Relaxed structures: R-3m NaErS2(0001) on P63/mmc MoTe2(0001)

6 cells of NaErS2(0001) on 8 of MoTe2(0001), with [1-100] along [11-20]; the film is strained by +4.6% and +4.6% in the plane and −3.8% along its normal. The learned potential PET-MAD placed the film on the substrate, for up to three pairs of terminations. DFT then relaxed up to 6 Å on each side of the interface, with the rest of the substrate held and the rest of the film rigid, and the same atoms of each slab alone.

The interface (18 Er, 32 Mo, 18 Na, 36 S and 64 Te atoms), relaxed in r2SCAN+rVV10:
168
Lattice="7.0916 0 0 0 12.2831 0 0 0 60.48" pbc="T T F"
Te 1.768 1.024 7.293
Te 5.314 1.024 7.293
Te 3.541 4.094 7.293
Te 7.087 4.094 7.293
Te 1.768 7.165 7.293
Te 5.314 7.165 7.293
Te 3.541 10.236 7.293
Te 7.087 10.236 7.293
Mo 3.539 2.048 9.082
Mo 7.085 2.048 9.082
Mo 1.766 5.119 9.082
Mo 5.312 5.119 9.082
Mo 3.539 8.19 9.082
Mo 7.085 8.19 9.082
Mo 1.766 11.26 9.082
Mo 5.312 11.26 9.082
Te 1.767 1.024 10.876
Te 5.313 1.024 10.876
Te 3.54 4.094 10.876
Te 7.086 4.094 10.876
Te 1.767 7.165 10.876
Te 5.313 7.165 10.876
Te 3.54 10.236 10.876
Te 7.086 10.236 10.876
Te 0 2.047 14.354
Te 3.546 2.047 14.354
Te 1.773 5.118 14.354
Te 5.319 5.118 14.354
Te 0 8.189 14.354
Te 3.546 8.189 14.354
Te 1.773 11.259 14.354
Te 5.319 11.259 14.354
Mo 1.773 1.024 16.149
Mo 5.319 1.024 16.149
Mo 0 4.094 16.149
Mo 3.546 4.094 16.149
Mo 1.773 7.165 16.149
Mo 5.319 7.165 16.149
Mo 0 10.236 16.149
Mo 3.546 10.236 16.149
Te 0 2.047 17.945
Te 3.546 2.047 17.945
Te 1.773 5.118 17.945
Te 5.319 5.118 17.945
Te 0 8.189 17.945
Te 3.546 8.189 17.945
Te 1.773 11.259 17.945
Te 5.319 11.259 17.945
Te 1.773 1.024 21.474
Te 5.319 1.024 21.474
Te 0 4.094 21.474
Te 3.546 4.094 21.474
Te 1.773 7.165 21.474
Te 5.319 7.165 21.474
Te 0 10.236 21.474
Te 3.546 10.236 21.474
Mo 0 2.047 23.269
Mo 3.546 2.047 23.269
Mo 1.773 5.118 23.269
Mo 5.319 5.118 23.269
Mo 0 8.189 23.269
Mo 3.546 8.189 23.269
Mo 1.773 11.259 23.269
Mo 5.319 11.259 23.269
Te 1.773 1.024 25.064
Te 5.319 1.024 25.064
Te 0 4.094 25.064
Te 3.546 4.094 25.064
Te 1.773 7.165 25.064
Te 5.319 7.165 25.064
Te 0 10.236 25.064
Te 3.546 10.236 25.064
Te 1.777 11.275 28.548
Te 0.019 2.07 28.561
Te 3.54 2.065 28.564
Te 1.777 5.137 28.56
Te 5.323 5.133 28.585
Te 0.016 8.194 28.569
Te 3.546 8.198 28.571
Te 5.327 11.271 28.573
Mo 5.332 1.065 30.343
Mo 1.774 1.019 30.365
Mo 0.031 4.11 30.366
Mo 3.523 4.11 30.363
Mo 1.781 7.162 30.374
Mo 5.327 7.198 30.362
Mo 0.036 10.242 30.354
Mo 3.523 10.251 30.354
Te 3.546 2.055 32.142
Te 5.321 5.125 32.126
Te 5.329 11.284 32.085
Te 0.013 2.063 32.158
Te 1.778 5.13 32.196
Te 0.017 8.205 32.165
Te 3.546 8.213 32.163
Te 1.776 11.27 32.183
Na 5.175 2.638 34.946
Na 5.165 6.747 34.941
Na 5.153 10.799 35.061
S 6.354 0.588 36.261
S 2.849 2.634 36.301
S 6.359 4.683 36.252
S 2.85 6.726 36.302
S 6.354 8.764 36.277
S 2.834 10.815 36.321
Er 3.978 0.592 37.74
Er 0.504 2.635 37.666
Er 3.983 4.678 37.73
Er 0.504 6.718 37.671
Er 0.501 10.822 37.685
Er 3.975 8.764 37.751
S 1.623 0.589 39.133
S 5.22 2.634 39.128
S 1.628 4.677 39.129
S 5.219 6.72 39.133
S 1.622 8.768 39.138
S 5.215 10.822 39.132
Na 6.376 0.584 40.881
Na 2.83 2.631 40.881
Na 6.376 4.679 40.881
Na 2.83 6.726 40.881
Na 6.376 8.773 40.881
Na 2.83 10.82 40.881
S 4.012 0.584 42.612
S 0.466 2.631 42.612
S 4.012 4.678 42.612
S 0.466 6.725 42.612
S 4.012 8.772 42.612
S 0.466 10.82 42.612
Er 1.649 0.584 44.028
Er 5.195 2.631 44.028
Er 1.649 4.678 44.028
Er 5.195 6.726 44.028
Er 1.649 8.773 44.028
Er 5.195 10.82 44.028
S 6.376 0.583 45.446
S 2.83 2.63 45.446
S 6.376 4.678 45.446
S 2.83 6.725 45.446
S 6.376 8.772 45.446
S 2.83 10.819 45.446
Na 4.012 0.584 47.177
Na 0.466 2.631 47.177
Na 4.012 4.679 47.177
Na 0.466 6.726 47.177
Na 4.012 8.773 47.177
Na 0.466 10.82 47.177
S 1.681 0.583 48.929
S 5.158 2.631 48.928
S 1.681 4.678 48.929
S 5.158 6.725 48.928
S 1.681 8.772 48.929
S 5.158 10.82 48.928
Er 6.404 0.581 50.331
Er 6.404 4.676 50.331
Er 6.404 8.77 50.331
Er 2.799 2.626 50.428
Er 2.799 6.721 50.428
Er 2.799 10.815 50.428
S 0.437 2.63 51.801
S 0.437 6.724 51.801
S 0.437 10.819 51.801
S 4.053 0.582 51.881
S 4.053 4.676 51.881
S 4.053 8.771 51.881
Na 5.231 2.629 53.178
Na 5.231 6.724 53.178
Na 5.231 10.818 53.178

The strained slab of R-3m NaErS2(0001) alone (18 Er, 18 Na and 36 S atoms), relaxed in r2SCAN+rVV10:
72
Lattice="7.0916 0 0 0 12.2831 0 0 0 32" pbc="T T F"
Na 5.154 2.634 6.898
Na 5.154 6.728 6.898
Na 5.154 10.822 6.898
S 6.343 0.586 8.193
S 6.343 4.681 8.193
S 6.343 8.775 8.193
S 2.859 2.634 8.271
S 2.859 6.728 8.271
S 2.858 10.822 8.271
Er 0.505 2.633 9.619
Er 0.505 6.727 9.619
Er 0.505 10.821 9.619
Er 3.984 0.586 9.702
Er 3.984 4.68 9.702
Er 3.984 8.775 9.703
S 1.619 0.586 11.084
S 5.228 2.633 11.091
S 1.619 4.68 11.084
S 5.228 6.728 11.091
S 1.619 8.775 11.084
S 5.228 10.822 11.091
Na 6.378 0.587 12.848
Na 2.832 2.634 12.848
Na 6.378 4.681 12.848
Na 2.832 6.728 12.848
Na 6.378 8.775 12.848
Na 2.832 10.822 12.848
S 4.014 0.586 14.579
S 0.468 2.633 14.579
S 4.014 4.68 14.579
S 0.468 6.728 14.579
S 4.014 8.775 14.579
S 0.468 10.822 14.579
Er 1.652 0.586 15.996
Er 5.198 2.634 15.996
Er 1.652 4.681 15.996
Er 5.198 6.728 15.996
Er 1.652 8.775 15.996
Er 5.198 10.822 15.996
S 6.378 0.586 17.413
S 2.832 2.633 17.413
S 6.378 4.68 17.413
S 2.832 6.727 17.413
S 6.378 8.774 17.413
S 2.832 10.821 17.413
Na 4.014 0.587 19.145
Na 0.468 2.634 19.145
Na 4.014 4.681 19.145
Na 0.468 6.728 19.145
Na 4.014 8.775 19.145
Na 0.468 10.822 19.145
S 1.683 0.586 20.897
S 5.161 2.633 20.895
S 1.683 4.68 20.897
S 5.161 6.728 20.895
S 1.683 8.775 20.897
S 5.161 10.822 20.895
Er 6.406 0.584 22.299
Er 6.406 4.678 22.299
Er 6.406 8.772 22.299
Er 2.801 2.629 22.395
Er 2.801 6.723 22.395
Er 2.801 10.817 22.395
S 4.055 0.585 23.848
S 0.44 2.632 23.768
S 4.055 4.679 23.848
S 0.44 6.727 23.768
S 4.055 8.773 23.848
S 0.44 10.821 23.768
Na 5.234 2.632 25.145
Na 5.234 6.726 25.145
Na 5.234 10.82 25.145
